Relaxed structures from a DFT study of an adatom of Se on free-standing monolayer WSe2 (2H) under 4% biaxial tension

They can include metastable forms and reference structures, such as a clean host or a free molecule. Learned potentials proposed many of the starting structures, and made any amorphous part.

A slab (Se73W36, charge -1, net moment 1 μB), relaxed in r2SCAN+rVV10:
109
Lattice="20.5869 0 0 -10.2934 17.8287 0 0 0 19" pbc="T T F"
Se 5.143 4.924 7.317
Se 8.578 4.913 7.313
Se 12.014 4.921 7.315
Se 1.718 4.994 7.317
Se 15.446 4.977 7.319
Se 3.419 7.933 7.302
Se 6.857 7.892 7.302
Se 10.3 7.89 7.3
Se 13.74 7.922 7.303
Se -3.423 7.957 7.317
Se -0.002 7.96 7.318
Se -5.138 10.92 7.342
Se -1.71 10.932 7.342
Se 1.718 10.929 7.345
Se 5.116 10.877 7.333
Se 12.041 10.872 7.34
Se 13.737 1.944 7.39
Se -0.003 2.036 7.436
Se 3.414 1.951 7.392
Se 6.855 1.95 7.355
Se 10.3 1.951 7.353
Se -1.715 4.981 7.36
Se 8.571 10.862 7.351
Se -6.891 13.886 7.429
Se -3.439 13.89 7.38
Se 0.018 13.892 7.378
Se 3.482 13.903 7.446
Se -5.185 16.836 7.414
Se -1.714 16.835 7.381
Se 1.753 16.835 7.411
Se 17.168 2 7.451
Se 6.885 13.85 7.516
Se 10.271 13.839 7.517
Se -8.663 16.837 7.54
Se 5.234 16.848 7.526
Se 8.604 16.744 7.948
W 6.861 5.917 8.925
W 10.296 5.917 8.924
W -3.439 5.997 8.949
W 0.012 5.999 8.95
W 3.44 5.967 8.927
W 13.72 5.951 8.927
W -5.14 8.925 8.939
W -1.713 8.943 8.946
W 1.716 8.931 8.94
W 5.134 8.882 8.928
W 8.58 8.855 8.928
W 12.022 8.871 8.927
W 5.149 2.967 8.969
W 8.578 2.953 8.957
W 12.005 2.966 8.967
W 15.411 3.05 8.985
W -1.712 3.065 9.042
W 1.745 3.075 8.985
W 6.809 11.774 8.995
W 10.333 11.766 8.995
W -6.84 11.862 8.989
W -3.425 11.893 8.974
W 0.003 11.9 8.976
W 3.427 11.864 8.992
W -5.145 14.853 9.025
W -1.709 14.859 8.998
W 1.713 14.861 9.028
W -3.434 17.822 9
W 0.007 17.824 9
W 5.168 14.835 9.135
W 12.013 14.785 9.125
W -6.874 17.826 9.062
W 3.442 17.822 9.062
W 0.086 0.238 9.215
W 17.085 0.174 9.217
W 8.571 14.517 9.321
Se 6.858 7.881 10.543
Se 10.3 7.879 10.545
Se 3.446 2.028 10.618
Se 6.866 1.99 10.594
Se 10.289 1.991 10.594
Se 13.705 2.024 10.618
Se 8.578 4.944 10.552
Se 5.15 4.964 10.557
Se 12.006 4.96 10.557
Se 15.416 5.038 10.576
Se -1.716 5.074 10.597
Se 1.747 5.056 10.579
Se 3.429 7.924 10.554
Se 13.731 7.913 10.551
Se -3.43 7.963 10.567
Se 0.004 7.966 10.567
Se 5.101 10.79 10.599
Se 8.572 10.774 10.584
Se 12.059 10.787 10.59
Se -5.126 10.875 10.59
Se -1.711 10.901 10.586
Se 1.704 10.882 10.591
Se -3.415 13.856 10.618
Se -0.009 13.858 10.623
Se -5.132 16.84 10.647
Se -1.714 16.84 10.617
Se 17.057 2.241 10.698
Se 0.103 2.281 10.708
Se 6.715 13.573 10.746
Se 10.443 13.567 10.734
Se -6.804 13.809 10.667
Se 3.391 13.825 10.662
Se -8.564 16.826 10.731
Se 1.698 16.841 10.651
Se 5.124 16.851 10.754
Se 8.597 17.812 11.097
Se 8.595 15.615 11.7

A slab (Se73W36, charge -1, net moment 1 μB), relaxed in r2SCAN+rVV10:
109
Lattice="20.5869 0 0 -10.2934 17.8287 0 0 0 19" pbc="T T F"
Se 0.008 2.002 6.807
Se 3.433 1.983 6.825
Se 6.864 1.981 6.822
Se 10.293 1.981 6.822
Se 13.723 1.982 6.825
Se 17.149 2.001 6.805
Se -1.715 4.953 6.829
Se 1.718 4.96 6.821
Se 5.148 4.954 6.822
Se 8.578 4.953 6.823
Se 12.009 4.953 6.822
Se 15.439 4.959 6.821
Se -3.43 7.925 6.825
Se 0 7.926 6.825
Se 3.43 7.925 6.824
Se 6.862 7.923 6.822
Se 10.295 7.923 6.822
Se 13.726 7.924 6.825
Se -5.144 10.895 6.825
Se -1.715 10.895 6.827
Se 1.714 10.895 6.825
Se 5.142 10.89 6.821
Se 8.577 10.893 6.825
Se 12.014 10.89 6.823
Se -6.861 13.866 6.828
Se -3.429 13.865 6.825
Se 0 13.866 6.825
Se 3.43 13.867 6.828
Se 6.848 13.85 6.806
Se 10.308 13.851 6.807
Se -8.556 16.834 6.807
Se -5.139 16.837 6.822
Se -1.715 16.837 6.825
Se 1.709 16.836 6.821
Se 5.126 16.835 6.805
Se 8.577 16.839 6.872
W 0.062 0.037 8.426
W 6.864 0.001 8.441
W 10.294 0.001 8.441
W 17.091 0.037 8.425
W 1.713 2.981 8.439
W 5.15 2.973 8.44
W 8.579 2.971 8.44
W 12.007 2.973 8.44
W 15.444 2.98 8.438
W 18.871 2.963 8.44
W -3.434 5.945 8.443
W 0.004 5.946 8.443
W 3.433 5.944 8.441
W 6.863 5.943 8.44
W 10.295 5.943 8.44
W 13.724 5.942 8.441
W -5.145 8.915 8.443
W -1.715 8.914 8.444
W 1.715 8.915 8.443
W 5.147 8.913 8.441
W 8.578 8.911 8.44
W 12.009 8.913 8.441
W -6.86 11.883 8.443
W -3.431 11.886 8.444
W 0.001 11.886 8.444
W 3.431 11.882 8.442
W 6.853 11.884 8.438
W 10.301 11.885 8.439
W 8.577 14.786 8.425
W -5.142 14.858 8.442
W -1.714 14.856 8.443
W 1.712 14.859 8.442
W 5.154 14.863 8.439
W 12.004 14.861 8.439
W -6.857 17.823 8.439
W 3.426 17.821 8.438
Se 8.577 16.839 9.949
Se 0.009 1.987 10.062
Se 3.432 1.983 10.054
Se 6.863 1.982 10.059
Se 10.294 1.982 10.059
Se 13.724 1.981 10.054
Se 17.148 1.986 10.063
Se -1.715 4.948 10.056
Se 1.718 4.956 10.061
Se 5.148 4.953 10.059
Se 8.578 4.953 10.058
Se 12.009 4.952 10.059
Se 15.439 4.956 10.061
Se -3.43 7.924 10.062
Se 0.001 7.924 10.062
Se 3.431 7.924 10.06
Se 6.863 7.923 10.059
Se 10.293 7.923 10.059
Se 13.725 7.923 10.06
Se -5.146 10.895 10.062
Se -1.715 10.895 10.062
Se 1.716 10.895 10.062
Se 5.145 10.892 10.061
Se 8.577 10.895 10.054
Se 12.011 10.892 10.06
Se -6.865 13.869 10.056
Se -3.43 13.866 10.062
Se 0.001 13.867 10.062
Se 3.435 13.869 10.056
Se 6.862 13.857 10.062
Se 10.294 13.858 10.062
Se -8.569 16.843 10.062
Se -5.142 16.839 10.06
Se -1.715 16.839 10.059
Se 1.712 16.838 10.061
Se 5.139 16.843 10.063
Se 8.57 16.838 12.195

A slab (Se73W36, charge -2, net moment 2 μB), relaxed in r2SCAN+rVV10:
109
Lattice="20.5869 0 0 -10.2934 17.8287 0 0 0 19" pbc="T T F"
Se -0.006 1.999 6.802
Se 3.438 1.999 6.802
Se 6.864 1.98 6.817
Se 10.295 1.98 6.812
Se 13.724 1.98 6.812
Se 17.155 1.98 6.817
Se -1.716 4.957 6.813
Se 1.716 4.951 6.82
Se 5.148 4.957 6.813
Se 8.579 4.952 6.812
Se 12.009 4.951 6.812
Se 15.44 4.952 6.812
Se -3.43 7.923 6.814
Se 0.001 7.924 6.815
Se 3.431 7.924 6.815
Se 6.861 7.923 6.814
Se 10.293 7.922 6.812
Se 13.725 7.922 6.812
Se -5.141 10.89 6.813
Se -1.714 10.894 6.815
Se 1.716 10.894 6.816
Se 5.145 10.894 6.815
Se 8.573 10.89 6.813
Se 12.009 10.893 6.817
Se -6.849 13.85 6.802
Se -3.431 13.866 6.82
Se 0.001 13.864 6.815
Se 3.431 13.864 6.815
Se 6.863 13.866 6.82
Se 10.281 13.851 6.802
Se -5.127 16.833 6.802
Se -1.709 16.835 6.813
Se 1.716 16.836 6.814
Se 5.141 16.835 6.813
Se 8.559 16.833 6.802
Se -8.577 16.837 6.878
W 3.499 0.038 8.423
W 10.296 -0.001 8.429
W 13.723 -0.001 8.429
W 20.52 0.037 8.423
W -1.713 2.979 8.429
W 1.716 2.964 8.431
W 5.145 2.979 8.429
W 8.581 2.972 8.427
W 12.009 2.97 8.427
W 15.438 2.972 8.428
W -3.432 5.943 8.429
W -0.002 5.945 8.431
W 3.434 5.945 8.431
W 6.864 5.943 8.429
W 10.294 5.942 8.427
W 13.725 5.942 8.427
W -5.146 8.911 8.429
W -1.714 8.914 8.43
W 1.716 8.914 8.431
W 5.146 8.914 8.43
W 8.578 8.911 8.429
W 12.009 8.91 8.428
W -6.853 11.882 8.429
W -3.429 11.881 8.431
W 0.001 11.884 8.431
W 3.431 11.884 8.431
W 6.861 11.881 8.431
W 10.285 11.882 8.429
W 12.009 14.778 8.423
W -5.152 14.859 8.431
W -1.711 14.856 8.431
W 1.716 14.855 8.43
W 5.143 14.856 8.431
W 8.584 14.859 8.431
W -3.425 17.821 8.429
W 6.857 17.821 8.429
Se -8.577 16.837 9.94
Se 6.865 1.981 10.041
Se 10.295 1.981 10.043
Se 13.724 1.981 10.043
Se 17.154 1.981 10.041
Se 1.716 4.95 10.043
Se -1.718 4.956 10.046
Se 5.15 4.956 10.046
Se 8.58 4.952 10.043
Se 12.009 4.951 10.042
Se 15.439 4.952 10.043
Se -3.431 7.923 10.045
Se 0.001 7.924 10.047
Se 3.431 7.924 10.047
Se 6.863 7.923 10.045
Se 10.294 7.921 10.043
Se 13.725 7.921 10.043
Se -5.143 10.889 10.046
Se -1.714 10.894 10.047
Se 1.716 10.894 10.046
Se 5.146 10.894 10.047
Se 8.575 10.889 10.046
Se 12.009 10.892 10.041
Se -3.432 13.866 10.043
Se 0.001 13.865 10.047
Se 3.431 13.865 10.047
Se 6.864 13.866 10.043
Se -1.709 16.837 10.046
Se 1.716 16.837 10.045
Se 5.141 16.837 10.046
Se -0.009 1.99 10.053
Se 3.441 1.99 10.053
Se -6.857 13.852 10.053
Se 10.289 13.852 10.053
Se -5.133 16.84 10.053
Se 8.565 16.84 10.053
Se -8.577 16.836 12.198

A slab (Se73W36, charge -2), relaxed in r2SCAN+rVV10:
109
Lattice="20.5869 0 0 -10.2934 17.8287 0 0 0 19" pbc="T T F"
Se -0.006 1.997 6.803
Se 3.438 1.997 6.803
Se 6.864 1.979 6.818
Se 10.295 1.978 6.814
Se 13.724 1.978 6.814
Se 17.155 1.979 6.818
Se 12.009 4.95 6.815
Se -1.717 4.956 6.815
Se 1.716 4.95 6.822
Se 5.149 4.956 6.815
Se 8.579 4.951 6.814
Se 15.44 4.951 6.814
Se -3.43 7.922 6.817
Se 0.001 7.923 6.817
Se 3.431 7.923 6.817
Se 6.861 7.922 6.816
Se 10.293 7.921 6.814
Se 13.725 7.921 6.814
Se -5.142 10.888 6.815
Se -1.714 10.892 6.817
Se 1.716 10.893 6.819
Se 5.145 10.892 6.817
Se 8.574 10.888 6.815
Se 12.009 10.892 6.818
Se -6.849 13.849 6.803
Se 10.281 13.849 6.803
Se -3.431 13.864 6.822
Se 0.001 13.863 6.817
Se 3.431 13.863 6.817
Se 6.863 13.864 6.821
Se -5.127 16.831 6.803
Se -1.709 16.834 6.815
Se 1.716 16.834 6.816
Se 5.141 16.834 6.815
Se 8.559 16.831 6.802
Se -8.577 16.836 6.876
W 3.497 0.035 8.423
W 20.522 0.035 8.423
W -1.712 2.977 8.43
W 1.716 2.962 8.432
W 5.144 2.976 8.43
W 8.581 2.97 8.429
W 12.009 2.969 8.43
W 15.438 2.97 8.429
W -3.432 5.941 8.431
W -0.002 5.943 8.433
W 3.434 5.943 8.433
W 6.864 5.941 8.431
W 10.294 5.94 8.43
W 13.725 5.94 8.43
W -5.146 8.91 8.431
W -1.714 8.912 8.433
W 1.716 8.912 8.433
W 5.146 8.912 8.433
W 8.578 8.91 8.431
W 12.009 8.909 8.43
W -6.854 11.882 8.43
W -3.429 11.88 8.433
W 0.001 11.883 8.433
W 3.431 11.883 8.433
W 6.861 11.88 8.433
W 10.286 11.882 8.43
W 12.009 14.779 8.423
W -5.152 14.858 8.432
W -1.712 14.855 8.432
W 1.716 14.854 8.433
W 5.143 14.855 8.432
W 8.584 14.858 8.432
W -3.426 17.82 8.43
W 0.002 17.827 8.431
W 3.43 17.827 8.431
W 6.857 17.82 8.43
Se -8.578 16.837 9.942
Se 6.864 1.979 10.042
Se 10.294 1.979 10.045
Se 13.724 1.979 10.045
Se 17.155 1.979 10.042
Se 1.716 4.947 10.044
Se 8.579 4.95 10.046
Se 12.009 4.95 10.045
Se 15.439 4.95 10.046
Se -1.718 4.954 10.048
Se 5.15 4.954 10.048
Se -3.431 7.921 10.047
Se 0 7.922 10.049
Se 3.432 7.922 10.049
Se 6.863 7.921 10.047
Se 10.294 7.92 10.046
Se 13.724 7.92 10.046
Se -5.144 10.888 10.048
Se -1.714 10.892 10.049
Se 1.716 10.893 10.049
Se 5.146 10.892 10.049
Se 8.576 10.888 10.048
Se 12.009 10.891 10.042
Se -3.433 13.865 10.044
Se 0.001 13.864 10.049
Se 3.431 13.864 10.049
Se 6.865 13.865 10.044
Se -1.71 16.836 10.048
Se 1.716 16.836 10.047
Se 5.142 16.836 10.048
Se -0.008 1.987 10.053
Se 3.44 1.987 10.053
Se -6.858 13.852 10.053
Se 10.29 13.852 10.053
Se -5.134 16.838 10.053
Se 8.566 16.839 10.053
Se -8.578 16.84 12.198

A slab (Se73W36, charge -2, net moment 2 μB), relaxed in r2SCAN+rVV10:
109
Lattice="20.5869 0 0 -10.2934 17.8287 0 0 0 19" pbc="T T F"
Se 5.14 4.915 7.341
Se 8.578 4.905 7.339
Se 12.017 4.915 7.341
Se 1.713 4.997 7.338
Se 15.444 4.997 7.338
Se 3.416 7.928 7.321
Se 6.857 7.883 7.326
Se 10.3 7.883 7.326
Se 13.741 7.928 7.321
Se -3.425 7.969 7.334
Se -0.006 7.969 7.334
Se 3.403 1.945 7.423
Se 6.851 1.945 7.383
Se 10.306 1.945 7.383
Se 13.754 1.945 7.422
Se -1.715 5.002 7.382
Se -5.138 10.925 7.362
Se -1.715 10.938 7.36
Se 1.708 10.925 7.362
Se 5.11 10.866 7.361
Se 8.578 10.854 7.386
Se 12.046 10.866 7.362
Se -3.444 13.894 7.403
Se 0.013 13.894 7.403
Se -5.198 16.836 7.443
Se -1.715 16.836 7.408
Se 1.767 16.836 7.443
Se -0.014 2.051 7.46
Se 17.17 2.051 7.46
Se 6.878 13.82 7.541
Se 10.278 13.82 7.541
Se -6.892 13.884 7.456
Se 3.462 13.884 7.456
Se -8.692 16.832 7.583
Se 5.262 16.832 7.583
Se 8.579 16.725 8.043
W 6.86 5.91 8.948
W 10.297 5.91 8.948
W 3.436 5.964 8.947
W 13.721 5.964 8.947
W 5.129 8.868 8.948
W 12.027 8.868 8.948
W 8.578 2.947 8.983
W 5.142 2.961 8.994
W 12.014 2.961 8.994
W 1.736 3.082 9.011
W 15.42 3.082 9.011
W -3.442 6.015 8.969
W 0.012 6.015 8.969
W 8.578 8.844 8.953
W -5.14 8.931 8.958
W 1.71 8.931 8.958
W -1.715 8.952 8.964
W 6.805 11.758 9.026
W 10.351 11.758 9.026
W -6.839 11.857 9.012
W -3.427 11.897 8.995
W -0.004 11.898 8.995
W 3.409 11.857 9.012
W -1.715 14.86 9.021
W -3.44 17.818 9.027
W 0.009 17.818 9.027
W -1.715 3.095 9.068
W -5.147 14.852 9.051
W 1.717 14.852 9.051
W -6.888 17.821 9.092
W 3.457 17.821 9.091
W 5.15 14.759 9.155
W 12.007 14.759 9.155
W 0.069 0.274 9.251
W 17.088 0.273 9.25
W 8.578 14.437 9.356
Se 3.435 2.026 10.642
Se 6.863 1.986 10.617
Se 10.294 1.986 10.617
Se 13.722 2.026 10.642
Se 8.578 4.938 10.575
Se 5.146 4.959 10.578
Se 12.011 4.959 10.578
Se -1.715 5.103 10.618
Se 1.743 5.065 10.599
Se 15.414 5.065 10.599
Se 3.423 7.919 10.572
Se 6.854 7.873 10.565
Se 10.302 7.873 10.565
Se 13.734 7.919 10.572
Se -3.431 7.976 10.586
Se 0.001 7.976 10.587
Se 5.087 10.775 10.616
Se 8.578 10.763 10.606
Se 12.07 10.775 10.616
Se -5.123 10.876 10.611
Se -1.715 10.905 10.606
Se 1.693 10.876 10.611
Se -3.417 13.857 10.641
Se -0.013 13.857 10.641
Se -1.715 16.838 10.641
Se 0.096 2.307 10.744
Se 17.061 2.306 10.743
Se -6.801 13.802 10.693
Se 3.371 13.802 10.693
Se -5.141 16.838 10.673
Se 1.711 16.838 10.673
Se 6.695 13.541 10.78
Se 10.461 13.541 10.78
Se -8.59 16.816 10.753
Se 5.16 16.817 10.753
Se 8.579 17.827 11.126
Se 8.578 15.607 11.679

A slab (Se73W36, charge -2), relaxed in r2SCAN+rVV10:
109
Lattice="20.5869 0 0 -10.2934 17.8287 0 0 0 19" pbc="T T F"
Se 0.008 2 6.803
Se 3.434 1.982 6.818
Se 6.865 1.981 6.814
Se 10.294 1.981 6.814
Se 13.725 1.981 6.818
Se 17.151 2 6.803
Se -1.714 4.953 6.821
Se 1.719 4.959 6.815
Se 5.149 4.953 6.814
Se 8.58 4.952 6.814
Se 12.01 4.953 6.814
Se 15.44 4.958 6.815
Se -3.429 7.925 6.817
Se 0.001 7.925 6.817
Se 3.432 7.925 6.816
Se 6.864 7.923 6.814
Se 10.296 7.923 6.814
Se 13.727 7.925 6.816
Se -5.143 10.895 6.817
Se -1.714 10.895 6.818
Se 1.716 10.895 6.817
Se 5.144 10.891 6.814
Se 8.58 10.894 6.818
Se 12.015 10.891 6.815
Se -6.86 13.867 6.821
Se -3.429 13.865 6.817
Se 0 13.865 6.817
Se 3.432 13.866 6.821
Se 6.851 13.852 6.803
Se 10.309 13.852 6.803
Se -8.557 16.835 6.803
Se -5.139 16.837 6.814
Se -1.714 16.837 6.816
Se 1.711 16.836 6.814
Se 5.128 16.834 6.803
Se 8.579 16.839 6.877
W 0.068 0.038 8.424
W 6.866 0.001 8.43
W 10.293 0.001 8.43
W 17.09 0.038 8.423
W 1.715 2.979 8.43
W 5.151 2.973 8.429
W 8.579 2.971 8.429
W 12.008 2.973 8.429
W 15.444 2.979 8.43
W 18.873 2.965 8.432
W -3.432 5.946 8.432
W 0.004 5.946 8.432
W 3.434 5.944 8.431
W 6.864 5.943 8.429
W 10.295 5.943 8.429
W 13.725 5.944 8.43
W -5.144 8.915 8.432
W -1.714 8.914 8.433
W 1.716 8.915 8.432
W 5.148 8.913 8.43
W 8.58 8.912 8.429
W 12.011 8.913 8.431
W -6.859 11.883 8.432
W -3.429 11.886 8.433
W 0.002 11.885 8.433
W 3.431 11.882 8.432
W 6.856 11.884 8.43
W 10.303 11.884 8.43
W 8.58 14.781 8.423
W -8.582 14.861 8.432
W -5.141 14.858 8.432
W -1.714 14.856 8.432
W 1.713 14.857 8.432
W 5.154 14.86 8.432
W -6.855 17.823 8.43
W 3.426 17.822 8.43
Se 8.579 16.839 9.941
Se 3.435 1.982 10.042
Se 6.865 1.982 10.045
Se 10.294 1.982 10.045
Se 13.724 1.982 10.042
Se -1.714 4.951 10.044
Se 1.72 4.957 10.048
Se 5.15 4.952 10.045
Se 8.58 4.952 10.044
Se 12.009 4.952 10.045
Se 15.439 4.957 10.047
Se -3.429 7.925 10.049
Se 0.002 7.925 10.049
Se 3.433 7.924 10.046
Se 6.865 7.923 10.045
Se 10.295 7.923 10.045
Se 13.726 7.924 10.046
Se -5.144 10.895 10.049
Se -1.714 10.895 10.048
Se 1.717 10.895 10.049
Se 5.146 10.891 10.047
Se 8.58 10.894 10.042
Se 12.013 10.891 10.048
Se -6.862 13.868 10.044
Se -3.429 13.866 10.049
Se 0.001 13.866 10.048
Se 3.434 13.868 10.044
Se -5.14 16.838 10.047
Se -1.714 16.838 10.046
Se 1.712 16.838 10.047
Se 0.01 1.991 10.054
Se 17.148 1.991 10.053
Se 6.86 13.854 10.053
Se 10.299 13.855 10.053
Se -8.563 16.841 10.054
Se 5.135 16.841 10.053
Se 8.578 16.838 12.197

A slab (Se73W36), relaxed in rev-vdW-DF2:
109
Lattice="20.6193 0 0 -10.3097 17.8569 0 0 0 19" pbc="T T F"
Se 0.008 2.006 6.78
Se 3.439 1.985 6.803
Se 6.874 1.984 6.801
Se 10.308 1.984 6.801
Se 13.744 1.985 6.803
Se 17.175 2.006 6.78
Se -1.718 4.961 6.807
Se 1.72 4.968 6.799
Se 5.156 4.961 6.801
Se 8.591 4.96 6.803
Se 12.027 4.961 6.801
Se 15.462 4.968 6.799
Se -3.436 7.938 6.804
Se -0.001 7.938 6.804
Se 3.435 7.937 6.804
Se 6.872 7.935 6.801
Se 10.31 7.935 6.801
Se 13.747 7.937 6.804
Se -5.153 10.912 6.804
Se -1.718 10.913 6.807
Se 1.717 10.912 6.804
Se 5.149 10.907 6.799
Se 8.591 10.91 6.803
Se 12.033 10.907 6.8
Se -6.872 13.888 6.807
Se -3.436 13.887 6.804
Se -0.001 13.887 6.804
Se 3.436 13.888 6.807
Se 6.858 13.871 6.78
Se 10.325 13.871 6.78
Se -8.568 16.861 6.78
Se -5.147 16.863 6.799
Se -1.718 16.863 6.804
Se 1.711 16.863 6.799
Se 5.132 16.861 6.78
Se 8.591 16.865 6.842
W 0.062 0.036 8.414
W 6.873 0.001 8.438
W 10.309 0.001 8.438
W 17.12 0.036 8.413
W 1.714 2.985 8.433
W 5.158 2.978 8.436
W 8.591 2.975 8.437
W 12.025 2.978 8.436
W 15.468 2.985 8.433
W 18.901 2.965 8.433
W 0.004 5.954 8.439
W 3.438 5.952 8.438
W 6.872 5.953 8.437
W 10.31 5.953 8.437
W 13.745 5.952 8.438
W 17.179 5.954 8.439
W -5.153 8.929 8.44
W -1.718 8.927 8.441
W 1.717 8.929 8.44
W 5.156 8.927 8.438
W 8.591 8.925 8.436
W 12.027 8.927 8.438
W -3.438 11.905 8.441
W 0.001 11.905 8.441
W 3.437 11.9 8.439
W 6.864 11.904 8.433
W 10.319 11.904 8.433
W 13.746 11.9 8.439
W 8.591 14.809 8.414
W -5.151 14.883 8.439
W -1.718 14.879 8.44
W 1.715 14.883 8.439
W 5.164 14.886 8.433
W 12.018 14.886 8.433
W -6.868 17.849 8.433
W 3.431 17.849 8.433
Se 8.591 16.865 9.955
Se 0.008 1.986 10.073
Se 3.436 1.984 10.066
Se 6.873 1.985 10.073
Se 10.309 1.985 10.073
Se 13.746 1.984 10.066
Se 17.175 1.986 10.073
Se -1.718 4.953 10.068
Se 1.72 4.962 10.074
Se 5.156 4.96 10.073
Se 8.591 4.96 10.072
Se 12.027 4.96 10.073
Se 15.463 4.962 10.074
Se -3.437 7.936 10.077
Se 0 7.936 10.077
Se 3.437 7.936 10.074
Se 6.874 7.936 10.073
Se 10.309 7.936 10.073
Se 13.746 7.936 10.074
Se -5.155 10.913 10.077
Se -1.718 10.912 10.076
Se 1.719 10.913 10.077
Se 5.154 10.91 10.074
Se 8.591 10.913 10.066
Se 12.029 10.91 10.075
Se -6.879 13.892 10.068
Se -3.437 13.889 10.077
Se 0.001 13.889 10.077
Se 3.443 13.892 10.068
Se 6.876 13.881 10.073
Se 10.307 13.881 10.073
Se -8.586 16.871 10.073
Se -5.152 16.865 10.074
Se -1.718 16.866 10.073
Se 1.716 16.865 10.074
Se 5.149 16.871 10.073
Se 8.591 16.865 12.22
